Relaxed point defects in CuAlO2 (P41212)

Each is one defect in a periodic cell, named by the atoms that it adds and removes. Nearby atoms may have rearranged, and its site needn't be the most stable one. Unless it was free, the lattice is the bulk crystal's, which may come from another functional.

One Al vacancy (Al15Cu16O32, charge -3), loosely relaxed in r2SCAN:
63
Lattice="5.4303 5.4303 -6.3812 5.4303 -5.4303 -6.3812 -5.4303 5.4303 -6.3812" pbc="T T T"
Cu 4.092 6.584 -17.437
O 6.299 4.054 -16.233
Al 4.566 4.269 -15.946
O 4.249 5.989 -15.676
O 4.268 3.304 -14.496
Al 8.943 1.863 -14.355
Al 3.67 7.025 -14.384
O 1.962 1.549 -14.305
Al 3.711 1.633 -14.349
O 7.18 1.682 -14.156
O 1.971 6.681 -14.156
Cu 1.334 3.212 -13.733
O 4.608 0.896 -12.998
Cu 0.256 0.281 -12.773
Al 6.368 0.956 -12.758
Cu 3.921 3.913 -12.769
Al 0.961 6.369 -12.77
O 0.917 4.611 -12.506
Cu 3.245 1.332 -11.726
O 6.686 1.981 -11.381
O 1.702 7.215 -11.399
O 1.557 1.968 -11.202
Al 7.063 3.674 -11.155
Al 1.866 8.982 -11.201
Al 1.656 3.717 -11.147
Cu -1.237 6.964 -11.079
O 3.33 4.264 -11.036
O 3.561 -1.432 -10.926
O 6.257 -1.056 -9.9
O 6.019 4.282 -9.878
O 0.705 4.237 -9.778
Al 4.558 -0.861 -9.574
Cu 6.71 1.289 -9.578
Al -1.032 4.372 -9.564
Al 4.296 4.577 -9.59
Cu 1.115 6.656 -9.599
Cu 1.506 1.404 -9.446
O -1.203 6.107 -9.34
O 4.048 6.305 -9.313
O 4.342 0.837 -9.243
O 3.666 3.545 -8.363
O 3.954 -1.865 -8.24
O -1.47 3.322 -8.236
Cu 6.601 4.127 -8.112
Cu 1.425 -1.305 -7.997
Al 3.739 1.853 -7.957
Cu 1.559 4.173 -8.038
O 2.036 1.414 -7.654
O -0.783 1.128 -6.63
O 4.743 1.505 -6.555
O 4.266 -3.949 -6.472
Al 0.948 0.951 -6.377
Cu -1.395 3.973 -6.424
Cu 4.036 -1.446 -6.335
O -3.966 4.301 -6.314
O 1.205 -0.773 -6.155
O 1.518 4.743 -6.195
O 1.348 2.043 -5.082
Cu -1.37 1.401 -4.806
Al 1.834 3.734 -4.79
O 3.363 -1.505 -4.519
O 3.53 3.622 -4.4
Cu 1.386 1.514 -3.292

One Al vacancy (Al15Cu16O32, charge -2, atomic moments summing to 1 μB), relaxed in r2SCAN:
63
Lattice="5.4303 5.4303 -6.3812 5.4303 -5.4303 -6.3812 -5.4303 5.4303 -6.3812" pbc="T T T"
Cu 4.041 6.602 -17.492
O 6.285 4.074 -16.223
Al 4.545 4.282 -15.951
O 4.22 6.017 -15.724
O 4.216 3.31 -14.512
Al 3.681 1.63 -14.365
Al 8.945 1.874 -14.383
Al 3.667 7.031 -14.391
O 1.918 1.513 -14.292
O 7.189 1.692 -14.154
O 1.961 6.706 -14.158
Cu 1.324 3.218 -13.758
O 4.59 0.91 -13.008
Cu 0.4 0.42 -12.767
Al 6.352 0.961 -12.769
Cu 3.908 3.901 -12.773
Al 0.967 6.366 -12.762
O 0.923 4.603 -12.508
Cu 3.22 1.329 -11.747
O 6.707 1.966 -11.38
O 1.714 7.215 -11.39
O 1.516 1.934 -11.218
Cu 4.049 6.802 -11.204
Al 1.875 8.979 -11.166
Al 1.648 3.695 -11.148
Al 7.066 3.665 -11.145
Cu -1.242 6.98 -11.078
O 3.333 4.22 -11.026
O 3.571 -1.428 -10.913
O 6.274 -1.038 -9.894
O 0.704 4.221 -9.776
O 6.042 4.246 -9.831
Al 4.568 -0.849 -9.566
Cu 6.661 1.234 -9.581
Al -1.033 4.371 -9.562
Al 4.306 4.556 -9.59
Cu 1.124 6.627 -9.59
Cu 1.525 1.377 -9.453
O -1.226 6.107 -9.354
O 4.071 6.293 -9.318
O 4.381 0.854 -9.228
O 3.689 3.557 -8.33
O 3.955 -1.853 -8.237
O -1.505 3.339 -8.228
Cu 6.613 4.08 -8.057
Cu 1.397 -1.318 -7.98
Cu 1.582 4.168 -8.045
Al 3.751 1.857 -7.941
O 2.046 1.409 -7.662
O -0.778 1.124 -6.649
O 4.326 -3.931 -6.51
O 4.753 1.511 -6.54
Al 0.955 0.954 -6.38
Cu -1.396 3.99 -6.414
Cu 4.055 -1.457 -6.326
O -3.949 4.349 -6.271
O 1.498 4.748 -6.205
O 1.214 -0.771 -6.137
O 1.339 2.049 -5.08
Al 1.832 3.741 -4.803
O 3.377 -1.56 -4.514
O 3.537 3.65 -4.436
Cu 1.351 1.52 -3.29

One interstitial O atom (Al16Cu16O33, charge -2), loosely relaxed in r2SCAN:
65
Lattice="5.4303 5.4303 -6.3812 5.4303 -5.4303 -6.3812 -5.4303 5.4303 -6.3812" pbc="T T T"
O 6.222 4.001 -16.029
Al 4.478 4.287 -15.887
O 4.163 6.023 -15.678
O 3.794 3.36 -14.548
Cu 1.553 4.221 -14.538
O 1.99 6.963 -14.157
Al 3.456 1.623 -14.111
O 7.379 1.746 -14.145
Cu 6.63 3.904 -14.147
O 4.726 0.845 -13.108
Al 6.435 0.969 -12.85
Cu 4.263 4.088 -12.783
Al 1.048 6.424 -12.764
Al 1.018 1.148 -12.662
O 1.282 4.673 -12.674
O 2.599 2.113 -12.414
O 6.796 1.955 -11.421
Al 1.77 3.561 -11.354
O 1.652 7.387 -11.419
Cu 9.469 1.194 -11.154
Cu 4.105 6.689 -11.202
O 0.618 2.124 -11.116
Al 7.119 3.657 -11.059
Cu -1.209 6.846 -11.068
O 3.467 4.068 -10.955
O 3.536 -1.413 -10.927
Cu 3.605 1.431 -10.944
O 6.326 -1.13 -9.987
O 0.824 4.461 -9.977
O 6.136 4.102 -9.669
Al 4.603 -0.943 -9.611
Cu 6.892 1.34 -9.611
Al -0.943 4.52 -9.625
Cu 1.316 6.468 -9.595
Cu 1.305 1.608 -9.466
Al 4.399 4.458 -9.535
O 4.106 6.202 -9.356
O 4.381 0.794 -9.313
O -1.351 6.209 -9.285
O -1.339 3.441 -8.282
O 4.158 -1.929 -8.216
O 3.792 3.483 -8.191
Cu 1.535 4.25 -8.204
Al 3.713 -3.636 -7.991
Al -1.702 1.735 -8.025
O -3.73 6.53 -7.994
Al 3.749 1.733 -7.948
O 2.043 1.292 -7.771
Cu -4.183 4.238 -7.803
O 4.63 -4.292 -6.653
O -0.737 1.242 -6.639
O 4.74 1.325 -6.553
Cu -1.426 4.202 -6.47
Cu 4.478 4.297 -6.455
Cu 4.007 -1.439 -6.371
Al 0.987 0.954 -6.411
O 1.604 4.732 -6.328
O 1.14 -0.757 -6.01
O -4.226 4.788 -5.928
O 1.529 2.038 -5.163
Al 1.927 3.736 -4.93
Al -3.632 3.682 -4.68
O 3.428 -1.462 -4.56
O 3.653 3.773 -4.591
Cu 1.387 1.431 -3.395

One interstitial O atom (Al16Cu16O33, charge -1, atomic moments summing to 1 μB), loosely relaxed in r2SCAN:
65
Lattice="5.4303 5.4303 -6.3812 5.4303 -5.4303 -6.3812 -5.4303 5.4303 -6.3812" pbc="T T T"
O 6.165 4.023 -16.021
Al 4.422 4.348 -15.895
O 4.121 6.097 -15.702
O 3.726 3.397 -14.566
Cu 6.586 3.909 -14.161
Al 3.477 1.643 -14.109
O 7.394 1.729 -14.15
O 1.974 7.065 -14.1
O 4.735 0.944 -13.03
Al 6.463 0.959 -12.841
Cu 4.279 4.133 -12.796
Al 1.013 1.082 -12.686
O 1.266 4.681 -12.681
Al 1.045 6.436 -12.731
O 2.512 2.128 -12.47
O 6.997 1.884 -11.405
Al 1.745 3.536 -11.384
O 1.641 7.36 -11.353
Cu 4.095 6.658 -11.228
O 0.591 2.033 -11.101
Al 7.141 3.629 -11.073
Cu -1.212 6.85 -11.066
Cu 3.6 1.473 -10.994
O 3.458 3.983 -10.953
Al 1.761 9.093 -11.025
O 3.486 -1.368 -10.925
O 6.296 -1.127 -10
O 0.819 4.409 -9.996
O 6.13 4.046 -9.699
Al 4.576 -0.918 -9.618
Al 4.399 4.433 -9.555
Al -0.934 4.539 -9.608
Cu 6.859 1.312 -9.549
Cu 1.316 1.574 -9.455
Cu 1.319 6.407 -9.541
O 4.113 6.181 -9.386
O 4.372 0.831 -9.336
O -1.265 6.244 -9.267
O -1.371 3.49 -8.253
O 4.141 -1.919 -8.228
Cu 6.955 -1.165 -8.177
O 3.811 3.505 -8.161
Cu 1.534 4.209 -8.219
Al 3.723 -3.638 -8.028
Al -1.709 1.769 -8.002
O -3.65 6.325 -7.995
Al 3.756 1.746 -7.945
Cu -4.042 4.192 -7.852
O 2.053 1.308 -7.756
O 4.649 -4.298 -6.692
O -0.72 1.241 -6.647
O 4.74 1.35 -6.541
Cu 4.577 4.257 -6.462
Cu 4.017 -1.428 -6.379
Al 1.003 0.945 -6.397
Cu -1.455 4.213 -6.44
O 1.553 4.697 -6.352
O 1.148 -0.782 -6.016
O -4.304 4.718 -5.928
O 1.544 2.012 -5.126
Al 1.9 3.73 -4.938
Cu 4.04 -3.936 -4.787
O 3.625 3.875 -4.631
O 3.453 -1.473 -4.549
Cu 1.459 1.359 -3.373

One interstitial Cu atom (Al16Cu17O32, charge +1), loosely relaxed in r2SCAN:
65
Lattice="5.4303 5.4303 -6.3812 5.4303 -5.4303 -6.3812 -5.4303 5.4303 -6.3812" pbc="T T T"
O 6.139 4.376 -16.428
Al 4.416 4.511 -16.067
O 4.176 6.217 -15.693
O 4.016 3.458 -14.721
Al 3.623 1.773 -14.404
Al 3.573 7.178 -14.365
Al 9.095 1.65 -14.262
O 7.374 1.245 -14.175
O 1.852 6.83 -14.175
O 1.892 1.732 -14.08
Cu 5.305 3.886 -13.459
O 4.634 1.335 -13.019
Al 6.342 0.926 -12.78
Al 0.898 6.346 -12.789
Al 0.989 1.041 -12.734
O 1.334 4.665 -12.414
Cu 3.773 5.248 -12.066
O 6.938 1.919 -11.467
O 1.316 7.427 -11.461
O 1.529 1.918 -11.316
Cu 4.042 1.259 -11.211
Cu -1.302 1.447 -11.086
O 8.764 -1.431 -10.961
Al 1.709 3.637 -11.019
O 3.429 3.931 -10.772
O 6.214 4.11 -9.848
O 6.094 -1.303 -9.655
O 0.704 4.172 -9.685
Al 4.364 -1.03 -9.569
Cu 6.802 1.368 -9.644
Cu 1.453 6.87 -9.637
Cu 1.232 1.282 -9.508
Al -1.039 4.429 -9.54
Al 4.517 4.375 -9.468
O 3.999 0.679 -9.399
O -1.365 6.16 -9.362
O 4.382 6.118 -9.174
Cu 1.817 -1.527 -8.554
O 3.703 -1.993 -8.197
O -1.694 3.489 -8.198
O 4.032 3.357 -8.129
Cu -3.951 4.276 -8.113
Al 3.607 1.653 -7.985
Cu 6.589 -1.456 -7.805
Cu 1.191 3.92 -7.831
O 1.863 1.546 -7.693
O 4.567 0.997 -6.648
O -0.852 1.241 -6.607
O 4.682 -4.107 -6.512
Cu 4.165 -1.267 -6.415
Cu 3.857 3.89 -6.359
Cu -1.025 4.073 -6.437
Al 0.903 0.989 -6.338
O -4.011 4.765 -6.298
O 1.258 -0.748 -6.136
O 0.99 4.616 -6.021
Al -3.711 3.714 -4.952
O 1.35 1.922 -4.932
Al 1.794 -1.789 -4.81
Cu 4.023 1.214 -4.824
Al 1.613 3.647 -4.672
O 3.527 -1.583 -4.58
O -1.934 3.737 -4.61
Cu -1.508 1.826 -4.276
Cu 1.197 1.307 -3.085

One interstitial Al atom (Al17Cu16O32, charge +3), loosely relaxed in r2SCAN:
65
Lattice="5.4303 5.4303 -6.3812 5.4303 -5.4303 -6.3812 -5.4303 5.4303 -6.3812" pbc="T T T"
O 6.034 4.168 -16.217
Al 4.336 4.51 -15.967
O 4.219 6.25 -15.758
Al 9.139 1.659 -14.37
Al 3.604 1.857 -14.354
O 3.803 3.72 -14.363
O 7.431 1.255 -14.214
O 1.959 6.93 -14.228
O 1.897 1.729 -13.986
Cu 5.639 3.301 -13.124
O 4.777 1.499 -13.041
O 4.451 6.252 -13.042
Al 0.96 6.437 -12.888
Al 6.478 0.833 -12.804
Al 3.555 4.732 -12.817
Al 0.936 1.082 -12.642
O 1.715 4.755 -12.626
O 7.07 1.842 -11.469
O 1.377 7.405 -11.494
O 1.409 2.076 -11.264
Cu 4.192 1.331 -11.214
Cu 9.424 1.321 -11.2
Al 1.612 9.129 -11.208
Al 1.736 3.77 -11.058
O 3.548 4.069 -11.11
Al 7.247 3.568 -11.001
O 8.737 -1.569 -10.87
O 6.067 -1.106 -9.773
O 0.797 4.558 -9.838
Cu 6.857 1.169 -9.674
O 6.172 3.921 -9.667
Cu 1.481 6.782 -9.68
Al 4.337 -0.924 -9.562
Al 4.477 4.376 -9.568
Al -0.949 4.581 -9.512
O 3.958 0.782 -9.426
Cu 1.22 1.562 -9.426
O 4.391 6.125 -9.32
O -1.353 6.315 -9.335
Cu 1.862 -1.556 -8.459
O 3.786 -1.932 -8.161
O 3.76 3.447 -8.218
O -1.28 3.497 -8.146
Cu 1.513 3.858 -8.068
Cu 6.58 -1.56 -7.979
Al 3.556 1.681 -7.964
Al -1.747 1.806 -8.036
O 1.823 1.403 -7.617
O 4.635 1.067 -6.69
O 4.656 -4.142 -6.588
Cu 3.955 -1.386 -6.322
Al 0.832 0.88 -6.262
Cu 3.837 3.944 -6.342
Cu -1.325 3.968 -6.317
O 1.02 4.535 -6.176
O -4.141 4.795 -6.134
O 1.193 -0.805 -5.916
O 1.092 1.933 -4.891
Cu 4.119 1.317 -4.839
Al 1.553 3.638 -4.749
O -2.024 3.833 -4.55
O 3.531 -1.497 -4.464
Cu -1.532 1.933 -4.318
Cu 1.178 1.463 -3.006
Cu 1.245 -1.237 -1.512

O in place of one Al atom (Al15Cu16O33, charge +1), loosely relaxed in r2SCAN:
64
Lattice="5.4303 5.4303 -6.3812 5.4303 -5.4303 -6.3812 -5.4303 5.4303 -6.3812" pbc="T T T"
Cu 3.814 6.968 -17.241
O 6.306 4.166 -16.24
Al 4.53 4.367 -15.982
O 4.375 6.111 -15.639
O 4.165 3.368 -14.561
Al 3.717 1.653 -14.401
O 1.96 1.46 -14.251
Al 3.728 7.097 -14.311
O 7.116 1.91 -14.186
O 2.024 6.681 -14.179
O 4.598 0.95 -13.03
Al 6.368 1.064 -12.768
O 9.094 1.214 -12.77
Cu 3.985 3.962 -12.783
Al 1.034 6.3 -12.78
O 1.049 4.491 -12.583
Cu 3.36 1.364 -11.613
O 6.625 2.105 -11.357
O 1.652 7.112 -11.307
Cu -1.248 6.758 -11.23
Al 1.864 8.874 -11.157
Al 1.76 3.668 -11.138
O 3.448 4.265 -11.01
O 3.577 -1.559 -10.877
O 1.75 1.946 -10.92
O 6.209 4.585 -9.856
O 6.32 -1.074 -9.775
O 0.772 4.293 -9.788
Al 4.561 -0.86 -9.562
Cu 6.821 1.37 -9.604
Al -0.995 4.375 -9.565
Al 4.425 4.648 -9.589
Cu 1.235 6.303 -9.451
Cu 1.419 0.762 -9.437
O 4.276 0.858 -9.386
O -1.274 6.118 -9.436
O 4.08 6.359 -9.256
O -1.459 3.413 -8.183
O 3.957 3.624 -8.245
O 4.075 -1.827 -8.139
Al 3.758 1.871 -8.054
Al 3.472 -3.467 -8.004
Cu 6.767 -2.076 -8.031
Cu 1.36 -1.325 -7.991
Cu 1.452 4.15 -7.969
Cu -3.986 4.744 -8.033
O 1.997 1.69 -7.782
O -0.716 1.223 -6.556
O 4.781 1.457 -6.644
Cu 4.878 4.166 -6.491
Al 1.042 1.075 -6.426
Cu -1.516 4.179 -6.408
O -4.03 4.141 -6.286
Cu 4.365 -1.302 -6.227
O 1.427 -0.645 -6.211
O 1.404 4.803 -6.174
O 4.916 -4.858 -5.965
O 1.44 2.085 -5.048
Al 1.689 -1.636 -4.785
Al 1.851 3.8 -4.799
Cu -1.291 1.471 -4.742
O 3.594 3.81 -4.565
O 3.459 -1.703 -4.508
Cu 1.428 1.47 -3.279

O in place of one Al atom (Al15Cu16O33, charge -3), loosely relaxed in r2SCAN:
64
Lattice="5.4303 5.4303 -6.3812 5.4303 -5.4303 -6.3812 -5.4303 5.4303 -6.3812" pbc="T T T"
O 6.312 4.174 -16.315
Al 4.576 4.318 -15.98
O 4.391 6.105 -15.687
O 4.304 3.392 -14.508
O 2.095 1.597 -14.394
Al 3.846 1.676 -14.446
Cu 6.96 3.872 -14.376
O 7.147 1.765 -14.27
Al 3.69 7.094 -14.333
O 1.995 6.633 -14.195
Al 9.061 1.776 -13.968
Cu 1.286 3.142 -13.684
O 4.763 0.935 -13.127
Al 0.891 6.324 -12.86
Cu 0.928 0.552 -12.731
Al 6.631 0.926 -12.727
Cu 4.003 3.987 -12.747
O 8.469 0.895 -12.513
O 0.974 4.601 -12.463
Cu 3.594 1.445 -11.707
O 1.497 7.246 -11.495
Cu -1.021 1.282 -11.256
O 6.425 2.01 -11.305
Al 1.909 8.943 -11.205
Al 6.979 3.66 -11.127
Al 1.779 3.834 -11.057
O 3.412 4.536 -11.039
O 2.077 2.126 -10.876
O 6.037 4.32 -9.789
O 6.237 -1.351 -9.735
Cu 0.842 1.265 -9.747
O 0.709 4.223 -9.732
Cu 1.369 6.784 -9.662
Al -1.037 4.393 -9.569
Al 4.534 -1.055 -9.498
Cu 6.625 1.342 -9.538
Al 4.309 4.602 -9.505
O -1.223 6.146 -9.491
O 4.284 0.669 -9.391
O 4.186 6.285 -9.015
O 3.578 3.432 -8.465
Al 3.582 1.704 -8.171
O -1.496 3.381 -8.213
O 3.84 -1.884 -8.087
O 1.872 1.295 -7.883
Cu 1.558 4.007 -7.937
O 4.638 1.357 -6.763
O 5.203 -3.436 -6.485
O -0.792 1.24 -6.536
Al 0.944 0.913 -6.45
Cu 3.929 -1.244 -6.258
Cu -1.09 4.258 -6.325
O -3.621 4.355 -6.328
O 1.101 -0.817 -6.153
O 1.116 4.535 -6.114
O 1.55 1.901 -5.14
Cu 4.029 1.339 -4.934
Al 1.793 3.63 -4.732
O 3.293 -1.573 -4.465
Cu -1.165 1.529 -4.533
O -1.791 3.649 -4.472
O 3.497 3.73 -4.407
Cu 1.308 1.306 -3.331
Cu 1.323 -1.281 -1.7

O in place of one Al atom (Al15Cu16O33, charge -5), loosely relaxed in r2SCAN:
64
Lattice="5.4303 5.4303 -6.3812 5.4303 -5.4303 -6.3812 -5.4303 5.4303 -6.3812" pbc="T T T"
Cu 4.098 6.621 -17.415
O 6.292 4.094 -16.294
Al 4.569 4.214 -15.925
O 4.268 5.987 -15.602
O 4.446 3.314 -14.455
Al 8.867 1.809 -14.339
Al 3.595 7.039 -14.312
Al 3.435 1.84 -14.213
O 7.149 1.505 -14.146
O 1.897 6.667 -14.112
O 4.547 0.838 -13.022
Cu 0.281 0.302 -12.784
Al 6.296 0.82 -12.757
O 2.417 2.435 -12.78
Cu 4.127 4.114 -12.762
Al 0.842 6.31 -12.73
O 0.865 4.566 -12.455
Cu 3.452 1.12 -11.433
O 6.682 1.921 -11.412
O 1.576 7.192 -11.386
Al 1.842 3.416 -11.292
Al 7.081 3.623 -11.239
Al 1.843 8.924 -11.222
O 3.335 4.39 -11.062
Cu -1.331 6.87 -11.001
O 2.173 1.953 -10.307
O 6.163 -1.025 -9.962
O 6.025 4.312 -9.958
O 0.692 4.095 -9.885
Al 4.476 -0.932 -9.554
Cu 0.677 1.209 -9.577
Cu 6.605 1.215 -9.568
Al -1.028 4.367 -9.577
Al 4.249 4.566 -9.611
Cu 0.942 6.589 -9.592
O 4.091 6.288 -9.259
O -1.285 6.09 -9.211
O 4.399 0.737 -9.086
O 7.463 -3.193 -8.894
O 3.714 -1.901 -8.256
O -1.599 3.314 -8.269
O 3.795 3.537 -8.327
Cu 1.538 -1.198 -8.094
Cu 1.391 4.019 -8.05
Cu 6.659 4.123 -8.143
Al 3.623 1.838 -7.979
Cu 6.581 -1.914 -7.734
O 1.936 1.5 -7.677
O -0.8 1.197 -6.591
O 4.278 -3.942 -6.473
O 4.615 1.466 -6.501
Cu -1.432 4.225 -6.501
Al 0.947 0.964 -6.387
Cu 4.369 -1.557 -6.308
O -3.965 4.306 -6.318
O 1.275 -0.772 -6.214
O 1.438 4.591 -6.178
O 1.348 1.931 -5.035
Cu -1.255 1.538 -4.71
Al 1.809 3.58 -4.687
O 3.358 -1.586 -4.525
O -1.873 3.791 -4.538
O 3.535 3.727 -4.434
Cu 1.238 0.721 -3.162

O in place of one Al atom (Al15Cu16O33, charge -4, atomic moments summing to 1 μB), loosely relaxed in r2SCAN:
64
Lattice="5.4303 5.4303 -6.3812 5.4303 -5.4303 -6.3812 -5.4303 5.4303 -6.3812" pbc="T T T"
O 6.315 4.17 -16.305
Al 4.589 4.323 -15.965
O 4.404 6.095 -15.639
Al 3.866 1.668 -14.452
O 4.321 3.382 -14.505
O 2.126 1.582 -14.386
O 7.16 1.75 -14.283
Cu 6.972 3.881 -14.333
Al 3.691 7.1 -14.315
O 1.996 6.631 -14.195
Al 9.075 1.773 -13.958
Cu 1.341 3.154 -13.687
O 4.792 0.937 -13.137
Al 0.891 6.325 -12.86
Cu 3.984 3.985 -12.752
Cu 0.859 0.533 -12.715
Al 6.659 0.915 -12.741
O 8.477 0.879 -12.512
O 0.972 4.607 -12.468
Cu 3.598 1.415 -11.735
O 1.501 7.242 -11.499
O 6.443 2.008 -11.316
Cu -1.03 1.267 -11.239
Al 1.896 8.944 -11.205
Al 6.971 3.665 -11.139
Al 1.769 3.799 -11.08
O 3.39 4.525 -11.039
O 2.099 2.1 -10.876
O 8.93 -1.698 -10.764
Cu 0.851 1.232 -9.763
O 0.688 4.168 -9.76
O 6.019 4.312 -9.808
O 6.231 -1.337 -9.75
Cu 1.4 6.785 -9.672
Al -1.045 4.383 -9.572
Al 4.527 -1.048 -9.506
Cu 6.636 1.343 -9.546
Al 4.295 4.606 -9.517
O -1.193 6.138 -9.494
O 4.293 0.675 -9.369
O 4.188 6.285 -9.017
O 3.592 3.437 -8.463
Al 3.582 1.716 -8.162
O -1.525 3.383 -8.219
O 3.835 -1.885 -8.107
Cu 1.513 4.015 -7.957
O 1.876 1.328 -7.864
O 4.642 1.372 -6.756
O 5.198 -3.404 -6.514
O -0.788 1.272 -6.514
Al 0.945 0.933 -6.442
Cu 3.929 -1.286 -6.268
O -3.704 4.328 -6.328
Cu -1.123 4.308 -6.339
O 1.087 -0.791 -6.142
O 1.145 4.532 -6.114
O 1.567 1.902 -5.126
Cu 4.037 1.348 -4.927
Al 1.8 3.635 -4.733
O 3.279 -1.553 -4.473
Cu -1.133 1.56 -4.507
O -1.81 3.669 -4.477
Cu 1.305 1.32 -3.312
Cu 1.278 -1.271 -1.709

Cu in place of one O atom (Al16Cu17O31, charge +1), loosely relaxed in r2SCAN:
64
Lattice="5.4303 5.4303 -6.3812 5.4303 -5.4303 -6.3812 -5.4303 5.4303 -6.3812" pbc="T T T"
O 6.302 4.344 -16.169
Al 4.534 4.376 -15.895
O 4.098 6.077 -15.658
O 4.158 3.33 -14.546
Al 3.745 1.619 -14.396
O 1.99 1.405 -14.257
Al 3.574 7.081 -14.314
Cu 1.334 9.473 -14.324
O 7.357 1.373 -14.096
O 1.827 7.025 -14.082
O 4.623 1.012 -12.997
Al 0.981 1.011 -12.878
Al 6.36 0.957 -12.691
Cu 4.17 3.849 -12.722
Al 0.865 6.437 -12.728
O 1.214 4.717 -12.492
O 1.711 1.981 -11.592
O 6.837 1.965 -11.356
O 1.351 7.419 -11.351
Cu 3.95 1.322 -11.202
Al 1.848 3.697 -11.206
Cu -1.219 1.26 -11.078
Cu 3.92 6.774 -10.999
O 3.558 4.016 -10.924
Cu 1.616 0.801 -10.085
O 6.248 4.263 -9.774
O 6.201 -1.365 -9.745
O 0.889 4.002 -9.748
Al 4.473 -1.01 -9.624
Al -0.871 4.327 -9.603
Cu 6.674 1.476 -9.516
Al 4.509 4.493 -9.524
Cu 1.381 6.896 -9.53
O 4.36 0.76 -9.39
O -1.1 6.061 -9.356
O 4.238 6.215 -9.201
O 3.735 -1.859 -8.251
Cu 1.101 2.165 -8.289
O -1.259 3.295 -8.222
O 3.926 3.452 -8.204
Al 3.634 1.689 -8.071
Cu 1.872 -0.286 -7.983
Cu 1.657 4.418 -7.976
Al 3.638 -3.615 -7.9
Cu 6.665 -1.276 -7.916
O 4.543 1.184 -6.63
O 4.688 -4.006 -6.535
Cu 3.957 -1.133 -6.452
O -1.021 1.138 -6.462
Cu -1.369 4.016 -6.46
Cu 4.096 3.904 -6.337
Al 0.693 0.883 -6.196
O -4.27 4.695 -6.16
O 1.128 -0.808 -6.124
O 1.314 4.681 -6.078
O 1.49 1.949 -5.09
Al 1.761 -1.755 -4.769
Cu 3.95 1.217 -4.775
Al -3.694 3.704 -4.817
Al 1.801 3.664 -4.741
O 3.516 -1.554 -4.574
O -1.942 3.935 -4.629
O 3.556 3.815 -4.497
Cu 1.476 1.301 -3.307

Cu in place of one O atom (Al16Cu17O31, charge -1), loosely relaxed in r2SCAN:
64
Lattice="5.4303 5.4303 -6.3812 5.4303 -5.4303 -6.3812 -5.4303 5.4303 -6.3812" pbc="T T T"
Cu 4.089 6.757 -17.489
O 6.144 4.149 -16.078
Al 4.399 4.368 -15.905
O 4.107 6.101 -15.71
O 3.878 3.395 -14.547
Al 3.644 1.653 -14.438
O 1.95 7.101 -14.169
O 7.458 1.345 -14.142
O 1.919 1.474 -14.088
O 4.671 1.044 -13.136
Al 6.406 0.86 -12.813
Al 1.093 6.435 -12.801
Al 0.951 1.109 -12.664
Cu 4.087 3.733 -12.642
O 1.44 4.731 -12.557
O 5.996 4.286 -12.116
Cu 3.711 1.495 -11.403
O 6.937 1.772 -11.398
O 1.471 7.437 -11.398
O 1.643 2.062 -11.32
Al 7.161 3.504 -11.064
Al 1.858 3.838 -11.087
O 3.434 -1.374 -11.003
Cu 3.774 6.835 -11.036
O 3.576 4.086 -10.735
O 6.159 -1.383 -9.789
O 0.793 4.447 -9.834
Al -0.973 4.462 -9.709
Al 4.458 -0.936 -9.631
O 4.532 0.848 -9.595
Cu 6.769 1.23 -9.55
O 6.499 4.274 -9.621
Cu 1.531 6.713 -9.613
Al 4.748 4.632 -9.522
O -1.389 6.184 -9.526
Cu 1.842 1.704 -9.335
O 4.429 6.357 -9.246
O 3.79 -1.809 -8.26
Al 4.115 1.956 -8.295
O -1.319 3.443 -8.301
Cu 1.62 -0.471 -8.169
O 4.528 3.648 -8.094
Cu 6.784 -1.307 -7.987
Al -1.733 1.752 -8.008
Al 3.707 -3.543 -7.92
Cu 1.674 3.621 -7.946
Cu -3.882 4.123 -7.729
Cu 2.295 1.565 -7.005
O 4.818 1.21 -6.811
O 4.687 -3.913 -6.513
Cu 3.331 -0.652 -6.512
O -1.071 1.134 -6.51
Cu -1.512 4.122 -6.507
Cu 3.974 3.818 -6.294
O 1.148 4.556 -6.184
Al 0.518 0.531 -6.107
O -4.34 4.807 -5.983
O 1.227 1.834 -5.058
Cu 3.991 1.307 -5.029
Al 1.639 3.563 -4.832
O 3.481 -1.596 -4.681
Al -3.746 3.756 -4.72
O 3.385 3.782 -4.498
Cu 1.288 1.371 -3.152

Cu in place of one Al atom (Al15Cu17O32, charge -2), relaxed in r2SCAN:
64
Lattice="5.4303 5.4303 -6.3812 5.4303 -5.4303 -6.3812 -5.4303 5.4303 -6.3812" pbc="T T T"
Cu 4.076 6.55 -17.454
O 6.34 4.069 -16.175
Al 4.609 4.317 -15.941
O 4.331 6.048 -15.67
O 4.201 3.347 -14.529
Al 8.871 1.818 -14.39
Al 3.715 7.074 -14.379
O 2.01 1.586 -14.276
Al 3.752 1.649 -14.302
O 7.102 1.704 -14.194
O 2.006 6.734 -14.182
Cu 1.333 3.431 -13.994
Cu 0.521 1.218 -13.028
O 4.6 0.967 -12.927
O 9.459 1.166 -12.898
Cu 4.005 3.935 -12.76
Al 1.01 6.417 -12.781
Al 6.361 1.003 -12.744
O 1.043 4.672 -12.509
O 6.705 2.037 -11.371
O 1.738 7.295 -11.429
O 1.563 1.978 -11.326
Cu 3.458 1.306 -11.249
Al 1.711 3.719 -11.176
Cu 4.06 6.767 -11.2
Al 7.125 3.724 -11.126
Cu -1.204 6.871 -11.089
O 3.591 -1.382 -10.951
O 3.428 4.115 -10.987
O 6.309 -1.148 -9.794
O 0.772 4.227 -9.778
O 6.114 4.344 -9.816
Cu 1.062 6.735 -9.669
Al 4.584 -0.905 -9.563
Cu 6.81 1.356 -9.598
Al -0.97 4.389 -9.572
Al 4.363 4.557 -9.558
Cu 1.503 1.43 -9.544
O 4.365 0.826 -9.294
O -1.175 6.125 -9.315
O 3.991 6.269 -9.348
O 3.963 -1.92 -8.24
O -1.446 3.37 -8.237
O 3.8 3.565 -8.229
Al 3.748 1.819 -7.975
Cu 1.464 4.194 -7.987
Cu 1.406 -1.327 -7.931
O 2.028 1.448 -7.729
O -0.74 1.19 -6.617
O 4.742 1.448 -6.564
Cu -1.377 4.063 -6.451
Cu 4.129 -1.524 -6.351
Al 0.993 0.991 -6.392
Cu 4.642 4.341 -6.339
O -4.185 4.442 -6.189
O 1.46 4.761 -6.156
O 1.261 -0.723 -6.124
O 1.475 2.043 -5.085
Al -3.55 3.632 -4.811
Al 1.859 3.748 -4.772
O 3.446 -1.5 -4.544
O 3.611 3.763 -4.514
Cu 1.457 1.478 -3.294
Cu 1.201 -1.084 -1.629
